Relaxed structures from a DFT study of interstitial H in amorphous In-Ga-Zn oxide (In:Ga:Zn = 4:1:1)

They can include metastable forms and reference structures, such as a clean host or a free molecule. Learned potentials proposed many of the starting structures, and made any amorphous part.

A periodic cell (Ga12HIn48O102Zn12, charge -1), relaxed in HSE06:
175
Lattice="13.239 0 0 0 13.239 0 0 0 13.239" pbc="T T T"
O 6.96 5.434 0.181
O 10.398 11.011 0.247
O 8.919 7.487 0.437
O 11.059 5.12 0.473
O 5.833 7.988 0.618
O 11.808 8.396 0.733
O 3.519 13.014 0.707
O 1.661 2.037 0.784
O 3.6 10.037 0.761
O 7.006 11.153 0.813
In 0.727 3.962 0.858
Ga 11.838 6.63 1.035
In 3.751 7.891 1.024
Zn 8.62 1.975 1.063
In 5.252 4.492 1.054
O 0.398 6.074 1.074
O 8.915 0.03 1.201
In 4.923 11.546 1.236
In 0.108 9.755 1.326
O 6.082 0.268 1.462
In 13.02 1.012 1.488
O 6.878 2.843 1.666
O 3.602 5.804 1.778
In 7.367 7.034 1.828
O 4.28 2.778 2.018
In 10.594 11.739 2.13
O 12.517 2.922 2.21
O 8.909 5.303 2.156
Ga 7.581 12.384 2.225
In 2.842 0.981 2.251
O 1.371 8.435 2.32
In 10.748 4.248 2.476
O 1.127 13.022 2.474
O 11.547 0.191 2.703
Ga 5.769 1.655 2.738
O 9.414 2.605 2.832
O 6.127 5.527 2.835
O 11.618 6.205 2.923
O 12.289 10.677 2.893
Zn 3.017 3.742 3.143
O 1.198 4.515 3.14
O 4.053 8.227 3.061
O 8.875 11.275 3.086
In 0.755 6.564 3.192
O 5.004 11.048 3.222
In 7.66 4.067 3.281
O 7.346 8.481 3.368
O 4.375 0.582 3.657
In 4.33 6.231 3.815
O 6.966 13.161 3.861
In 10.748 1.557 4.081
O 2.183 2.119 4.097
In 2.39 8.981 4.136
In 5.518 9.183 4.192
In 0.136 12.422 4.163
In 0.17 3.062 4.292
O 6.569 2.487 4.364
Ga 11.126 7.158 4.422
In 8.463 9.847 4.481
O 11.242 3.689 4.565
O 12.89 7.733 4.606
O 10.329 8.825 4.634
Ga 5.537 12.146 4.606
O 3.938 4.367 4.711
O 2.278 6.854 4.74
O 1.122 10.466 4.779
O 12.67 1.189 4.915
In 12.344 9.733 4.939
Ga 3.234 0.776 5.147
O 8.164 5.061 5.053
O 5.346 7.287 5.323
O 6.607 10.652 5.27
O 9.696 0.421 5.393
In 7.767 1.091 5.511
Zn 5.338 3.332 5.566
O 3.747 9.682 5.555
O 12.018 11.663 5.624
O 1.694 13.046 5.579
O 4.236 12.515 5.935
Zn 2.732 3.485 6.146
O 10.649 6.511 6.076
In 9.828 4.535 6.167
Zn 2.528 11.193 6.19
In 6.886 6.178 6.282
O 4.021 1.97 6.402
O 0.793 3.073 6.415
O 9.043 10.588 6.474
Ga 2.061 6.432 6.558
O 7.887 7.939 6.696
In 0.424 0.916 6.835
O 8.667 2.655 6.778
In 10.382 12.206 6.768
O 6.757 13.104 6.805
Zn 4.501 8.399 6.92
O 0.337 5.836 6.964
In 9.79 8.627 7.017
O 11.937 8.988 7.028
O 5.965 4.304 7.075
Zn 7.119 11.098 7.146
Zn 12.212 7.077 7.221
O 2.951 5.002 7.253
O 11.304 3.759 7.52
O 2.636 7.881 7.498
In 4.964 0.49 7.647
Ga 13.108 4.174 7.625
O 1.396 11.223 7.85
O 11.899 0.59 7.857
In 10.279 2 8.019
O 8.629 5.194 7.962
O 5.589 6.862 7.972
O 5.743 9.678 8.004
O 9.434 0.105 8.356
O 1.821 0.937 8.362
In 7.407 3.482 8.416
In 12.92 10.297 8.425
In 4.526 5.171 8.563
O 10.957 11.046 8.596
In 6.998 8.142 8.749
O 6.229 1.66 9
O 11.384 6.859 9.041
O 9.021 8.635 9.027
O 4.148 12.549 9.12
O 7.309 11.493 9.223
O 0.451 3.866 9.323
Zn 1.886 2.526 9.446
In 2.448 8.047 9.534
In 2.038 12.382 9.452
In 9.746 5.733 9.575
O 0.417 8.685 9.609
In 5.209 10.843 9.63
In 7.831 0.317 9.712
O 8.91 2.426 9.689
In 11.293 12.851 9.73
O 3.468 3.557 9.889
O 6.111 4.399 9.889
In 9.152 10.486 9.866
O 3.304 6.265 10.032
O 3.244 9.862 9.965
Ga 12.25 7.785 10.344
O 13.05 11.753 10.281
Zn 5.176 2.668 10.415
O 10.874 4.312 10.576
O 11.371 1.507 10.692
O 6.374 7.851 10.766
O 9.67 12.228 10.862
O 1.367 1.404 11.014
In 12.858 4.613 11.074
O 11.144 9.139 11.097
Ga 10.017 2.789 11.167
Ga 3.176 4.858 11.235
O 8.53 5.793 11.183
H 11.68 9.937 11.182
In 6.409 5.869 11.441
O 12.812 6.629 11.604
O 2.257 12.034 11.569
O 7.417 0.257 11.746
Ga 12.921 1.566 11.7
O 5.285 10.643 11.693
O 8.432 9.96 11.845
O 4.623 1.671 11.928
In 3.234 10.132 12.014
O 1.603 4.832 12.173
O 4.649 4.91 12.288
In 0.303 11.535 12.336
In 2.8 0.851 12.377
In 6.601 9.203 12.423
O 2.591 8.061 12.453
O 12.716 3.153 12.557
Zn 1.248 6.776 12.653
In 8.601 12.026 12.696
O 9.238 3.042 12.783
O 12.763 0.153 12.879
Zn 6.012 0.827 12.867
In 9.998 9.054 13.042
In 9.039 5.226 13.152
